Relaxed structures from a DFT study of these cases:
- HfI4 adsorbed on a full inhibitor layer of acetylacetone (enol) (bound by Hacac → C5H7O2* + ½ H2; 2.7 per nm²) on bare W(110)
- the reaction [C5H7O2]* + HfI4 → I* + [C5H7O2]HfI3* at a full inhibitor layer of acetylacetone (enol) (bound by Hacac → C5H7O2* + ½ H2; 2.7 per nm²) on bare W(110)
- the reaction HfI4 → HfI3* + I* at a full inhibitor layer of acetylacetone (enol) (bound by Hacac → C5H7O2* + ½ H2; 2.7 per nm²) on bare W(110)
- HfI4 adsorbed on a full inhibitor layer of acetylacetone (enol) (bound by Hacac → C5H7O2* + ½ H2; 2.7 per nm²), less one molecule per cell, on bare W(110)
- the reaction HfI4 → HfI3* + I* at a full inhibitor layer of acetylacetone (enol) (bound by Hacac → C5H7O2* + ½ H2; 2.7 per nm²), less one molecule per cell, on bare W(110)

They can include metastable forms and reference structures, such as a clean host or a free molecule. Learned potentials proposed many of the starting structures, and made any amorphous part.

A slab (C20H28HfI4O8W84), relaxed in r2SCAN+rVV10 with the first 42 atoms held:
145
Lattice="12.9382 0 0 -5.9863 11.47 0 0 0 30" pbc="T T F"
W 3.862 0.273 6
W 11.586 0.819 6
W 6.373 1.365 6
W 1.159 1.912 6
W 8.883 2.458 6
W 3.669 3.004 6
W -1.545 3.55 6
W 6.179 4.096 6
W 0.965 4.643 6
W 8.69 5.189 6
W 3.476 5.735 6
W -1.738 6.281 6
W 5.986 6.827 6
W 0.772 7.374 6
W 8.497 7.92 6
W 3.283 8.466 6
W -1.931 9.012 6
W 5.793 9.558 6
W 0.579 10.104 6
W -4.635 10.651 6
W 3.09 11.197 6
W 0 0 8.235
W 7.724 0.546 8.235
W 2.51 1.092 8.235
W 10.235 1.639 8.235
W 5.021 2.185 8.235
W -0.193 2.731 8.235
W 7.531 3.277 8.235
W 2.317 3.823 8.235
W 10.042 4.37 8.235
W 4.828 4.916 8.235
W -0.386 5.462 8.235
W 7.338 6.008 8.235
W 2.124 6.554 8.235
W -3.09 7.101 8.235
W 4.635 7.647 8.235
W -0.579 8.193 8.235
W 7.145 8.739 8.235
W 1.931 9.285 8.235
W -3.283 9.832 8.235
W 4.441 10.378 8.235
W -0.772 10.924 8.235
W 8.669 5.189 10.445
W 0.753 7.374 10.432
W -1.92 8.997 10.449
W 5.78 9.563 10.437
W 3.84 0.277 10.466
W 11.599 0.827 10.452
W 6.367 1.347 10.517
W 1.153 1.894 10.502
W 8.861 2.457 10.466
W 3.655 3.007 10.47
W -1.541 3.531 10.498
W 6.163 4.063 10.492
W 0.945 4.642 10.465
W 3.475 5.714 10.51
W -1.752 6.258 10.463
W 5.98 6.82 10.466
W 8.517 7.923 10.489
W 3.267 8.443 10.458
W 0.599 10.115 10.483
W -4.637 10.632 10.519
W 3.102 11.187 10.451
W 4.438 10.3 12.53
W 2.518 1.032 12.622
W 7.56 3.256 12.634
W -0.386 5.468 12.625
W 7.357 5.963 12.588
W 2.065 6.569 12.644
W -0.571 8.146 12.562
W 7.051 8.698 12.647
W -0.812 10.886 12.648
W 7.864 0.512 12.707
W 10.209 1.6 12.658
W -0.134 2.777 12.732
W 2.268 3.786 12.716
W 9.981 4.362 12.675
W 4.916 4.951 12.715
W -3.094 7.092 12.677
W 4.669 7.618 12.677
W 1.893 9.279 12.673
W -3.161 9.786 12.73
W 4.978 2.105 12.81
W 6.904 11.388 12.826
O 11.989 1.491 14.147
O 7.503 1.902 14.247
O 4.123 3.725 14.155
O -0.625 4.198 14.287
O 4.542 6.385 14.341
O -3.542 8.419 14.319
O 1.497 10.646 14.319
O -3.614 11.168 14.272
C 2.363 5.314 14.616
C 3.161 6.555 14.63
C 8.011 8.427 14.634
C 5.509 0.565 14.745
C 10.69 1.636 14.735
C 6.151 1.892 14.695
C 10.229 3.011 14.748
C -1.995 4.279 14.691
C 0.114 10.701 14.651
C 2.843 3.93 14.768
C 7.408 9.736 14.796
C -4.954 11.079 14.757
H 1.425 5.42 15.159
H 7.893 6.343 15.184
H 4.592 0.556 15.33
H 9.27 3.089 15.254
H -0.014 8.675 15.355
H 6.49 9.695 15.374
H 4.635 11.125 15.524
H -1.791 6.224 15.579
C 7.596 7.332 15.568
H 3.424 8.454 15.602
H 6.288 3.787 15.706
H 6.517 7.328 15.721
C -0.29 9.685 15.682
C 10.33 0.671 15.814
H 0.888 1.492 15.788
C -2.156 5.228 15.846
C 2.979 7.476 15.806
H -1.371 9.705 15.827
H 9.246 0.673 15.938
C 6.073 2.739 15.936
C 0.854 0.428 16.002
H 2.94 2.205 16.033
H 1.919 7.622 16.018
C 2.671 3.26 16.086
H 9.732 5.312 16.127
H 5.1 2.682 16.411
H 1.627 3.337 16.391
H -0.101 0.204 16.471
H 8.106 7.447 16.541
H 6.824 2.377 16.65
H 0.207 9.884 16.642
H 1.646 0.175 16.718
H -1.596 4.869 16.72
H 3.461 7.05 16.696
H 10.796 0.919 16.775
H 3.282 3.751 16.853
I -2.868 8.658 18.519
I 5.679 9.212 18.469
I 7.365 5.13 18.706
Hf 7.711 7.704 19.333
I 7.692 7.851 21.99

A slab (C20H28HfI4O8W84), relaxed in r2SCAN+rVV10 with the first 42 atoms held:
145
Lattice="12.9382 0 0 -5.9863 11.47 0 0 0 30" pbc="T T F"
W 3.862 0.273 6
W 11.586 0.819 6
W 6.373 1.365 6
W 1.159 1.912 6
W 8.883 2.458 6
W 3.669 3.004 6
W -1.545 3.55 6
W 6.179 4.096 6
W 0.965 4.643 6
W 8.69 5.189 6
W 3.476 5.735 6
W -1.738 6.281 6
W 5.986 6.827 6
W 0.772 7.374 6
W 8.497 7.92 6
W 3.283 8.466 6
W -1.931 9.012 6
W 5.793 9.558 6
W 0.579 10.104 6
W -4.635 10.651 6
W 3.09 11.197 6
W 0 0 8.235
W 7.724 0.546 8.235
W 2.51 1.092 8.235
W 10.235 1.639 8.235
W 5.021 2.185 8.235
W -0.193 2.731 8.235
W 7.531 3.277 8.235
W 2.317 3.823 8.235
W 10.042 4.37 8.235
W 4.828 4.916 8.235
W -0.386 5.462 8.235
W 7.338 6.008 8.235
W 2.124 6.554 8.235
W -3.09 7.101 8.235
W 4.635 7.647 8.235
W -0.579 8.193 8.235
W 7.145 8.739 8.235
W 1.931 9.285 8.235
W -3.283 9.832 8.235
W 4.441 10.378 8.235
W -0.772 10.924 8.235
W 11.6 0.828 10.449
W 8.669 5.19 10.445
W 0.753 7.373 10.432
W -1.92 8.997 10.449
W 5.78 9.564 10.437
W 3.84 0.278 10.465
W 6.368 1.347 10.516
W 1.153 1.894 10.502
W 8.861 2.457 10.467
W 3.655 3.008 10.47
W -1.541 3.532 10.497
W 6.163 4.063 10.491
W 0.945 4.643 10.465
W 3.475 5.714 10.509
W -1.753 6.258 10.463
W 5.98 6.82 10.465
W 8.517 7.924 10.49
W 3.267 8.443 10.458
W 0.599 10.115 10.483
W -4.637 10.632 10.518
W 3.103 11.188 10.451
W 4.438 10.298 12.529
W 2.52 1.031 12.622
W 7.559 3.255 12.637
W -0.387 5.467 12.627
W 7.357 5.963 12.587
W 2.068 6.571 12.643
W -0.573 8.145 12.562
W 7.05 8.701 12.648
W -0.811 10.889 12.646
W 7.866 0.51 12.704
W 10.214 1.596 12.655
W -0.135 2.779 12.729
W 2.269 3.783 12.717
W 9.983 4.363 12.674
W 4.917 4.953 12.713
W -3.093 7.093 12.679
W 4.669 7.618 12.677
W 1.894 9.278 12.674
W -3.16 9.788 12.729
W 4.982 2.107 12.806
W 6.907 11.39 12.825
O 11.987 1.491 14.144
O 7.519 1.901 14.25
O 4.13 3.725 14.155
O -0.618 4.2 14.292
O 4.548 6.385 14.342
O -3.546 8.423 14.319
O 1.498 10.646 14.318
O -3.593 11.172 14.276
C 2.367 5.315 14.613
C 3.167 6.555 14.628
C 8.008 8.44 14.635
C 0.114 10.705 14.647
C 5.514 0.575 14.734
C 10.689 1.639 14.733
C 6.164 1.898 14.688
C 10.231 3.015 14.745
C -1.99 4.282 14.689
C -4.94 11.096 14.747
C 2.85 3.931 14.769
C 7.413 9.755 14.79
H 1.431 5.42 15.158
H 7.887 6.361 15.2
H 4.598 0.57 15.323
H 9.273 3.095 15.251
H -0.017 8.684 15.364
H 6.498 9.72 15.373
H 4.633 11.129 15.527
H -1.789 6.228 15.576
C 7.588 7.352 15.575
H 3.428 8.454 15.603
H 6.307 3.792 15.7
H 6.507 7.349 15.72
C -0.294 9.696 15.684
C 10.33 0.676 15.815
H 0.907 1.514 15.766
C -2.152 5.232 15.844
C 2.983 7.475 15.805
H -1.375 9.718 15.824
H 9.245 0.679 15.938
C 6.086 2.745 15.929
C 0.866 0.452 15.987
H 2.957 2.217 16.049
H 1.923 7.62 16.017
C 2.686 3.272 16.093
H 9.735 5.314 16.124
H 5.11 2.694 16.4
H 1.643 3.349 16.404
H -0.092 0.237 16.454
H 6.831 2.379 16.646
H 8.089 7.476 16.552
H 0.2 9.902 16.644
H 1.654 0.199 16.707
H -1.591 4.873 16.717
H 3.465 7.048 16.694
H 10.796 0.926 16.776
H 3.3 3.771 16.852
I -2.881 8.671 18.537
I 5.67 9.258 18.466
I 7.312 5.169 18.72
Hf 7.687 7.74 19.346
I 7.661 7.892 22.001

A slab (C20H28O8W84), relaxed in r2SCAN+rVV10 with the first 42 atoms held:
140
Lattice="12.9382 0 0 -5.9863 11.47 0 0 0 25" pbc="T T F"
W 3.862 0.273 6
W 11.586 0.819 6
W 6.373 1.365 6
W 1.159 1.912 6
W 8.883 2.458 6
W 3.669 3.004 6
W -1.545 3.55 6
W 6.179 4.096 6
W 0.965 4.643 6
W 8.69 5.189 6
W 3.476 5.735 6
W -1.738 6.281 6
W 5.986 6.827 6
W 0.772 7.374 6
W 8.497 7.92 6
W 3.283 8.466 6
W -1.931 9.012 6
W 5.793 9.558 6
W 0.579 10.104 6
W -4.635 10.651 6
W 3.09 11.197 6
W 0 0 8.235
W 7.724 0.546 8.235
W 2.51 1.092 8.235
W 10.235 1.639 8.235
W 5.021 2.185 8.235
W -0.193 2.731 8.235
W 7.531 3.277 8.235
W 2.317 3.823 8.235
W 10.042 4.37 8.235
W 4.828 4.916 8.235
W -0.386 5.462 8.235
W 7.338 6.008 8.235
W 2.124 6.554 8.235
W -3.09 7.101 8.235
W 4.635 7.647 8.235
W -0.579 8.193 8.235
W 7.145 8.739 8.235
W 1.931 9.285 8.235
W -3.283 9.832 8.235
W 4.441 10.378 8.235
W -0.772 10.924 8.235
W 8.669 5.19 10.444
W 0.753 7.373 10.432
W -1.92 8.997 10.449
W 5.781 9.562 10.439
W 3.84 0.278 10.465
W 11.599 0.826 10.451
W 6.367 1.347 10.516
W 1.152 1.893 10.501
W 8.861 2.457 10.465
W 3.655 3.007 10.469
W -1.541 3.53 10.497
W 6.162 4.063 10.491
W 0.945 4.642 10.464
W 3.475 5.714 10.51
W -1.753 6.258 10.464
W 5.98 6.82 10.466
W 8.517 7.924 10.491
W 3.267 8.443 10.458
W 0.598 10.115 10.483
W -4.638 10.631 10.519
W 3.102 11.187 10.451
W 4.438 10.299 12.531
W 2.519 1.034 12.622
W 7.558 3.256 12.633
W -0.386 5.466 12.626
W 7.356 5.964 12.588
W 2.064 6.569 12.643
W -0.572 8.145 12.561
W -0.811 10.887 12.648
W 7.863 0.513 12.706
W 10.209 1.598 12.655
W -0.133 2.773 12.73
W 2.268 3.784 12.714
W 9.981 4.363 12.675
W 4.914 4.953 12.715
W -3.095 7.091 12.679
W 4.67 7.62 12.676
W 7.051 8.693 12.657
W 1.893 9.278 12.674
W -3.161 9.788 12.729
W 4.979 2.106 12.809
W 6.907 11.383 12.828
O 11.991 1.486 14.145
O 7.505 1.903 14.248
O 4.123 3.726 14.155
O -0.62 4.193 14.287
O 4.535 6.387 14.34
O -3.541 8.425 14.315
O 1.49 10.647 14.316
O -3.606 11.171 14.273
C 2.359 5.312 14.618
C 3.154 6.555 14.629
C 8.014 8.429 14.648
C 5.508 0.572 14.745
C 10.692 1.63 14.73
C 6.153 1.897 14.696
C 10.231 3.004 14.74
C -1.992 4.273 14.686
C 0.107 10.704 14.652
C 2.843 3.93 14.767
C 7.411 9.742 14.794
C -4.949 11.087 14.752
H 9.272 3.082 15.245
H 1.421 5.416 15.161
H 4.59 0.565 15.328
H 7.915 6.371 15.27
H -0.026 8.681 15.362
H 6.497 9.703 15.378
H 4.634 11.119 15.519
H -1.791 6.212 15.587
C 7.637 7.366 15.643
H 3.401 8.462 15.589
H 6.296 3.791 15.707
C -0.288 9.693 15.693
C 10.33 0.665 15.809
H 0.876 1.5 15.779
C -2.15 5.212 15.85
H 6.56 7.367 15.813
C 2.967 7.481 15.801
H 9.245 0.668 15.929
C 6.076 2.745 15.937
H -1.365 9.722 15.861
C 0.858 0.437 15.997
H 2.941 2.203 16.029
H 1.907 7.617 16.014
C 2.67 3.257 16.084
H 9.739 5.289 16.134
H 5.098 2.692 16.404
H 1.626 3.332 16.387
H -0.09 0.203 16.475
H 8.158 7.525 16.597
H 0.232 9.891 16.64
H 1.662 0.2 16.705
H 6.818 2.378 16.656
H -1.581 4.847 16.715
H 3.455 7.064 16.691
H 10.793 0.913 16.771
H 3.279 3.748 16.853

A slab (C20H28HfI4O8W84), relaxed in r2SCAN+rVV10 with the first 42 atoms held:
145
Lattice="12.9382 0 0 -5.9863 11.47 0 0 0 30" pbc="T T F"
W 3.862 0.273 6
W 11.586 0.819 6
W 6.373 1.365 6
W 1.159 1.912 6
W 8.883 2.458 6
W 3.669 3.004 6
W -1.545 3.55 6
W 6.179 4.096 6
W 0.965 4.643 6
W 8.69 5.189 6
W 3.476 5.735 6
W -1.738 6.281 6
W 5.986 6.827 6
W 0.772 7.374 6
W 8.497 7.92 6
W 3.283 8.466 6
W -1.931 9.012 6
W 5.793 9.558 6
W 0.579 10.104 6
W -4.635 10.651 6
W 3.09 11.197 6
W 0 0 8.235
W 7.724 0.546 8.235
W 2.51 1.092 8.235
W 10.235 1.639 8.235
W 5.021 2.185 8.235
W -0.193 2.731 8.235
W 7.531 3.277 8.235
W 2.317 3.823 8.235
W 10.042 4.37 8.235
W 4.828 4.916 8.235
W -0.386 5.462 8.235
W 7.338 6.008 8.235
W 2.124 6.554 8.235
W -3.09 7.101 8.235
W 4.635 7.647 8.235
W -0.579 8.193 8.235
W 7.145 8.739 8.235
W 1.931 9.285 8.235
W -3.283 9.832 8.235
W 4.441 10.378 8.235
W -0.772 10.924 8.235
W 11.607 0.826 10.428
W 8.855 2.476 10.439
W 0.756 7.365 10.43
W 3.267 8.446 10.449
W 5.782 9.562 10.445
W 3.099 11.181 10.434
W 3.839 0.27 10.479
W 6.358 1.349 10.503
W 1.159 1.892 10.489
W 3.651 2.998 10.475
W -1.535 3.544 10.512
W 6.161 4.073 10.48
W 0.949 4.629 10.46
W 8.678 5.198 10.453
W 3.477 5.711 10.508
W -1.75 6.267 10.516
W 5.987 6.835 10.474
W 8.514 7.937 10.493
W -1.93 9.014 10.471
W 0.584 10.114 10.482
W -4.632 10.628 10.497
W 4.422 10.269 12.517
W 7.831 0.527 12.642
W 2.51 1.016 12.632
W 10.176 1.582 12.572
W 7.554 3.274 12.609
W 7.386 5.973 12.591
W 2.097 6.565 12.61
W -3.085 7.062 12.645
W -0.521 8.222 12.579
W -0.16 2.751 12.729
W 2.27 3.772 12.726
W 4.923 4.957 12.698
W -0.379 5.417 12.705
W 4.673 7.621 12.69
W 7.091 8.729 12.712
W 1.903 9.28 12.659
W -0.84 10.881 12.703
W 4.976 2.12 12.807
W 9.979 4.317 12.77
W -3.236 9.814 12.805
W 6.967 11.392 12.759
O 11.891 1.349 14.005
O 4.105 3.73 14.121
O 7.533 1.926 14.207
O -0.709 3.978 14.314
O 4.594 6.369 14.344
O 1.557 10.734 14.255
C 10.592 1.397 14.62
C 10.117 2.761 14.62
C 2.384 5.357 14.586
C 3.223 6.573 14.615
O -3.57 11.257 14.624
C 5.529 0.643 14.671
C 6.194 1.962 14.655
C 0.202 10.783 14.688
C -2.069 4.003 14.8
C 2.844 3.969 14.775
C 7.778 8.657 14.769
O -3.721 8.77 14.774
C 7.176 10.04 14.799
C -5.007 11.353 14.768
I -1.151 7.066 14.893
H 9.166 2.822 15.138
H 1.467 5.488 15.159
H 7.54 6.572 15.203
H 4.665 0.628 15.332
H 6.245 10.102 15.345
H 4.392 10.828 15.273
H 0.843 1.926 15.358
C 10.22 0.38 15.642
C 7.246 7.539 15.642
H 3.474 8.471 15.61
H 6.342 3.853 15.67
H 6.159 7.577 15.68
H 9.147 0.474 15.814
C 0.685 0.945 15.806
C 3.049 7.482 15.802
C 6.122 2.806 15.897
H 0.621 9.063 15.864
H 1.992 7.598 16.04
C 0.085 10.003 15.957
H 3.008 2.329 16.14
C 2.739 3.383 16.135
H -0.315 0.874 16.21
H -0.944 9.78 16.229
C -2.17 4.455 16.25
H 5.15 2.741 16.373
H 9.898 5.092 16.419
H 1.718 3.483 16.503
Hf -3.803 10.029 16.481
H 10.737 0.488 16.601
H 6.868 2.437 16.611
H -1.286 4.998 16.575
H 1.371 0.898 16.665
H 3.55 7.048 16.675
H 7.628 7.546 16.667
H 3.396 3.913 16.834
H 0.517 10.576 16.786
H 10.68 3.579 16.903
I 3.702 0.322 18.047
I -2.691 7.972 18.012
I 6.971 10.055 18.249

A slab (C20H28HfI4O8W84), relaxed in r2SCAN+rVV10 with the first 42 atoms held:
145
Lattice="12.9382 0 0 -5.9863 11.47 0 0 0 30" pbc="T T F"
W 3.862 0.273 6
W 11.586 0.819 6
W 6.373 1.365 6
W 1.159 1.912 6
W 8.883 2.458 6
W 3.669 3.004 6
W -1.545 3.55 6
W 6.179 4.096 6
W 0.965 4.643 6
W 8.69 5.189 6
W 3.476 5.735 6
W -1.738 6.281 6
W 5.986 6.827 6
W 0.772 7.374 6
W 8.497 7.92 6
W 3.283 8.466 6
W -1.931 9.012 6
W 5.793 9.558 6
W 0.579 10.104 6
W -4.635 10.651 6
W 3.09 11.197 6
W 0 0 8.235
W 7.724 0.546 8.235
W 2.51 1.092 8.235
W 10.235 1.639 8.235
W 5.021 2.185 8.235
W -0.193 2.731 8.235
W 7.531 3.277 8.235
W 2.317 3.823 8.235
W 10.042 4.37 8.235
W 4.828 4.916 8.235
W -0.386 5.462 8.235
W 7.338 6.008 8.235
W 2.124 6.554 8.235
W -3.09 7.101 8.235
W 4.635 7.647 8.235
W -0.579 8.193 8.235
W 7.145 8.739 8.235
W 1.931 9.285 8.235
W -3.283 9.832 8.235
W 4.441 10.378 8.235
W -0.772 10.924 8.235
W 0.755 7.365 10.441
W -1.921 9.007 10.436
W 5.782 9.569 10.443
W 3.093 11.182 10.444
W 3.835 0.287 10.466
W 11.586 0.822 10.453
W 6.372 1.351 10.52
W 1.135 1.897 10.507
W 8.879 2.471 10.472
W 3.658 3.006 10.456
W -1.537 3.558 10.487
W 6.166 4.071 10.487
W 0.949 4.644 10.476
W 8.682 5.185 10.47
W 3.479 5.719 10.501
W -1.754 6.266 10.458
W 5.989 6.821 10.462
W 8.513 7.932 10.487
W 3.273 8.45 10.457
W 0.597 10.114 10.483
W -4.639 10.648 10.527
W -0.557 8.157 12.548
W 2.488 1.045 12.646
W 10.304 1.635 12.574
W 7.567 3.262 12.629
W 7.358 5.978 12.61
W 2.096 6.588 12.639
W -3.097 7.104 12.619
W 7.068 8.677 12.647
W 4.412 10.297 12.561
W -0.814 10.894 12.642
W 7.849 0.548 12.668
W -0.193 2.748 12.709
W 2.292 3.765 12.674
W 10.035 4.363 12.74
W 4.915 4.971 12.694
W -0.409 5.463 12.697
W 4.682 7.637 12.681
W 1.896 9.284 12.679
W -3.148 9.797 12.72
W 4.949 2.13 12.792
W 6.904 11.455 12.873
O 4.078 3.741 14.106
O 7.514 1.929 14.259
O 4.607 6.397 14.346
O -3.45 8.423 14.29
O 1.452 10.678 14.27
O -3.566 11.183 14.28
O -0.231 4.19 14.401
C -1.471 4.853 14.626
C 8.114 8.395 14.632
C 0.082 10.749 14.648
C 5.484 0.621 14.699
C 6.146 1.941 14.66
C 2.812 3.978 14.734
H 9.33 4.044 14.652
C 2.412 5.385 14.661
C 3.239 6.582 14.651
C 7.462 9.695 14.697
C -4.924 11.08 14.757
I 10.666 0.192 14.986
C 10.381 3.958 15.08
H -0.466 6.712 15.132
H 1.484 5.521 15.208
H 4.571 0.62 15.29
H 6.542 9.618 15.268
H 8.154 6.38 15.4
C -1.272 6.074 15.514
H -2.181 6.675 15.546
H 3.502 8.535 15.523
H 0.045 8.775 15.461
H 6.363 3.796 15.73
C 7.791 7.373 15.692
C -0.275 9.783 15.74
H 2.817 2.145 15.821
H 6.713 7.307 15.844
C 3.063 7.566 15.777
C 5.983 2.783 15.898
H -1.354 9.767 15.898
C 2.548 3.191 15.966
H 2.005 7.715 15.995
C 0.949 0.254 16.12
H 0.757 1.323 16.062
H 8.551 2.319 16.153
H 4.942 2.853 16.189
H 1.478 3.246 16.173
C 10.377 3.381 16.306
H -0.996 5.776 16.53
H 8.273 7.642 16.642
H 1.881 0.09 16.675
H 6.528 2.328 16.73
H 3.551 7.184 16.683
H 0.225 10.054 16.678
H -5.844 11.273 16.695
H 3.08 3.593 16.838
C 9.234 2.666 16.923
O -1.484 3.511 17.125
H 9.588 1.81 17.503
H 8.699 3.332 17.61
Hf -0.69 3.727 18.829
I 1.244 5.597 18.763
I 0.215 1.351 19.679
I 10.287 4.581 20.441

A slab (C20H28HfI4O8W84), relaxed in r2SCAN+rVV10 with the first 42 atoms held:
145
Lattice="12.9382 0 0 -5.9863 11.47 0 0 0 30" pbc="T T F"
W 3.862 0.273 6
W 11.586 0.819 6
W 6.373 1.365 6
W 1.159 1.912 6
W 8.883 2.458 6
W 3.669 3.004 6
W -1.545 3.55 6
W 6.179 4.096 6
W 0.965 4.643 6
W 8.69 5.189 6
W 3.476 5.735 6
W -1.738 6.281 6
W 5.986 6.827 6
W 0.772 7.374 6
W 8.497 7.92 6
W 3.283 8.466 6
W -1.931 9.012 6
W 5.793 9.558 6
W 0.579 10.104 6
W -4.635 10.651 6
W 3.09 11.197 6
W 0 0 8.235
W 7.724 0.546 8.235
W 2.51 1.092 8.235
W 10.235 1.639 8.235
W 5.021 2.185 8.235
W -0.193 2.731 8.235
W 7.531 3.277 8.235
W 2.317 3.823 8.235
W 10.042 4.37 8.235
W 4.828 4.916 8.235
W -0.386 5.462 8.235
W 7.338 6.008 8.235
W 2.124 6.554 8.235
W -3.09 7.101 8.235
W 4.635 7.647 8.235
W -0.579 8.193 8.235
W 7.145 8.739 8.235
W 1.931 9.285 8.235
W -3.283 9.832 8.235
W 4.441 10.378 8.235
W -0.772 10.924 8.235
W 0.755 7.365 10.441
W -1.92 9.007 10.436
W 5.783 9.57 10.445
W 3.095 11.182 10.443
W 3.834 0.289 10.467
W 11.586 0.822 10.453
W 6.372 1.352 10.518
W 1.135 1.898 10.508
W 8.878 2.471 10.471
W 3.657 3.007 10.459
W -1.537 3.559 10.486
W 6.166 4.071 10.487
W 0.949 4.644 10.476
W 8.682 5.184 10.471
W 3.479 5.719 10.5
W -1.754 6.266 10.457
W 5.989 6.822 10.461
W 8.513 7.932 10.488
W 3.273 8.45 10.455
W 0.597 10.114 10.484
W -4.637 10.649 10.527
W -0.558 8.159 12.547
W 2.488 1.045 12.65
W 10.305 1.636 12.569
W 7.568 3.26 12.631
W 7.357 5.977 12.609
W 2.101 6.591 12.637
W -3.096 7.103 12.619
W 7.069 8.678 12.647
W 4.412 10.294 12.561
W -0.812 10.895 12.642
W 7.85 0.547 12.662
W -0.193 2.752 12.709
W 2.292 3.768 12.677
W 10.037 4.364 12.741
W 4.917 4.97 12.691
W -0.409 5.463 12.696
W 4.682 7.635 12.683
W 1.898 9.284 12.678
W -3.146 9.799 12.719
W 4.954 2.13 12.79
W 6.906 11.458 12.874
O 4.086 3.74 14.108
O 7.535 1.928 14.264
O 4.619 6.395 14.348
O -3.446 8.424 14.289
O 1.461 10.681 14.272
O -3.547 11.184 14.286
O -0.229 4.204 14.403
C -1.471 4.865 14.628
C 3.25 6.585 14.647
C 8.117 8.401 14.631
C 0.09 10.754 14.644
C 5.493 0.63 14.689
C 6.165 1.947 14.653
C 2.82 3.981 14.736
H 9.339 4.024 14.655
C 2.418 5.388 14.65
C 7.471 9.703 14.692
C -4.91 11.088 14.752
I 10.681 0.198 14.977
C 10.388 3.967 15.092
H -0.459 6.717 15.146
H 1.491 5.525 15.198
H 4.583 0.633 15.285
H 6.552 9.631 15.266
H 8.157 6.39 15.406
C -1.279 6.088 15.514
H -2.182 6.697 15.525
H 3.53 8.528 15.531
H 0.053 8.787 15.475
H 6.382 3.801 15.725
C 7.793 7.384 15.694
C -0.269 9.797 15.744
H 6.714 7.318 15.844
C 3.077 7.564 15.777
H 2.834 2.165 15.854
C 6 2.789 15.891
H -1.348 9.781 15.901
H 0.779 1.335 16.049
C 2.562 3.212 15.982
H 2.019 7.727 15.986
C 0.961 0.265 16.112
H 8.572 2.321 16.168
H 4.959 2.861 16.182
H 1.492 3.267 16.191
C 10.393 3.392 16.317
H -1.029 5.793 16.536
H 8.271 7.658 16.644
H 1.888 0.095 16.672
H 6.544 2.331 16.722
H 3.552 7.172 16.685
H 0.23 10.078 16.681
H -5.839 11.293 16.685
H 3.096 3.63 16.844
C 9.257 2.666 16.937
O -1.466 3.527 17.135
H 9.619 1.807 17.507
H 8.723 3.322 17.633
I 1.203 5.711 18.747
Hf -0.641 3.752 18.823
I 0.431 1.432 19.633
I 10.338 4.472 20.499

A slab (C15H21HfI4O6W84), relaxed in r2SCAN+rVV10 with the first 42 atoms held:
131
Lattice="12.9382 0 0 -5.9863 11.47 0 0 0 27.5" pbc="T T F"
W 3.862 0.273 6
W 11.586 0.819 6
W 6.373 1.365 6
W 1.159 1.912 6
W 8.883 2.458 6
W 3.669 3.004 6
W -1.545 3.55 6
W 6.179 4.096 6
W 0.965 4.643 6
W 8.69 5.189 6
W 3.476 5.735 6
W -1.738 6.281 6
W 5.986 6.827 6
W 0.772 7.374 6
W 8.497 7.92 6
W 3.283 8.466 6
W -1.931 9.012 6
W 5.793 9.558 6
W 0.579 10.104 6
W -4.635 10.651 6
W 3.09 11.197 6
W 0 0 8.235
W 7.724 0.546 8.235
W 2.51 1.092 8.235
W 10.235 1.639 8.235
W 5.021 2.185 8.235
W -0.193 2.731 8.235
W 7.531 3.277 8.235
W 2.317 3.823 8.235
W 10.042 4.37 8.235
W 4.828 4.916 8.235
W -0.386 5.462 8.235
W 7.338 6.008 8.235
W 2.124 6.554 8.235
W -3.09 7.101 8.235
W 4.635 7.647 8.235
W -0.579 8.193 8.235
W 7.145 8.739 8.235
W 1.931 9.285 8.235
W -3.283 9.832 8.235
W 4.441 10.378 8.235
W -0.772 10.924 8.235
W 3.648 3.002 10.438
W 8.669 5.193 10.441
W 3.478 5.718 10.449
W 0.765 7.374 10.437
W 5.785 9.567 10.447
W 3.845 0.27 10.465
W 11.591 0.817 10.466
W 6.372 1.353 10.499
W 1.15 1.886 10.514
W 8.866 2.468 10.468
W -1.533 3.536 10.524
W 6.17 4.09 10.458
W 0.958 4.635 10.481
W -1.751 6.259 10.474
W 5.997 6.82 10.454
W 8.511 7.926 10.496
W 3.275 8.454 10.451
W -1.919 9.007 10.454
W 0.604 10.112 10.491
W -4.638 10.632 10.526
W 3.098 11.195 10.465
W 2.539 1.07 12.634
W 7.518 3.297 12.644
W 4.841 4.94 12.64
W 7.301 5.995 12.635
W 2.068 6.544 12.572
W -0.557 8.121 12.553
W 7.071 8.708 12.645
W 4.427 10.314 12.576
W 7.826 0.583 12.702
W 10.21 1.586 12.695
W 4.995 2.168 12.651
W -0.133 2.776 12.736
W 2.38 3.795 12.729
W 9.953 4.383 12.661
W -0.361 5.429 12.696
W -3.128 7.091 12.663
W 4.603 7.607 12.676
W 1.907 9.282 12.705
W -3.129 9.809 12.727
W -0.8 10.893 12.713
W 6.904 11.379 12.863
O 12.009 1.515 14.16
O 1.127 10.775 14.172
O 7.457 1.98 14.264
O -0.684 4.145 14.304
O -3.465 8.443 14.301
O -3.553 11.2 14.266
C 5.31 0.88 14.6
C 6.094 2.127 14.641
C 10.162 3.014 14.633
C 8.093 8.436 14.628
C -2.053 4.285 14.67
C 7.455 9.752 14.71
C -4.897 11.107 14.749
C 10.709 1.661 14.762
C -0.179 10.964 14.756
Hf 3.514 5.924 14.924
I 0.645 7.012 15
I 3.924 9.007 15.119
H 4.382 0.973 15.163
H 9.21 3.052 15.153
H 6.564 9.696 15.33
H 8.011 6.413 15.373
I 2.231 3.516 15.58
H 6.468 3.951 15.705
H -2.089 6.202 15.697
C 7.768 7.432 15.696
C 6.027 2.966 15.88
C -2.26 5.142 15.891
C 10.519 0.936 16.049
H 0.611 1.371 15.987
H 6.712 7.459 15.955
H 4.979 11.416 16.006
C 0.933 0.338 16.08
H 0.012 9.324 16.126
C -0.403 10.326 16.086
H 9.451 0.827 16.247
H 5.002 3.109 16.213
H 9.649 5.032 16.234
H -1.476 10.262 16.275
H 1.896 0.322 16.599
H 8.355 7.646 16.599
H 6.584 2.474 16.688
H -1.592 4.816 16.697
H -5.776 11.289 16.709
H 10.975 1.487 16.88
H 0.058 10.921 16.883
I 4.553 6.101 17.54
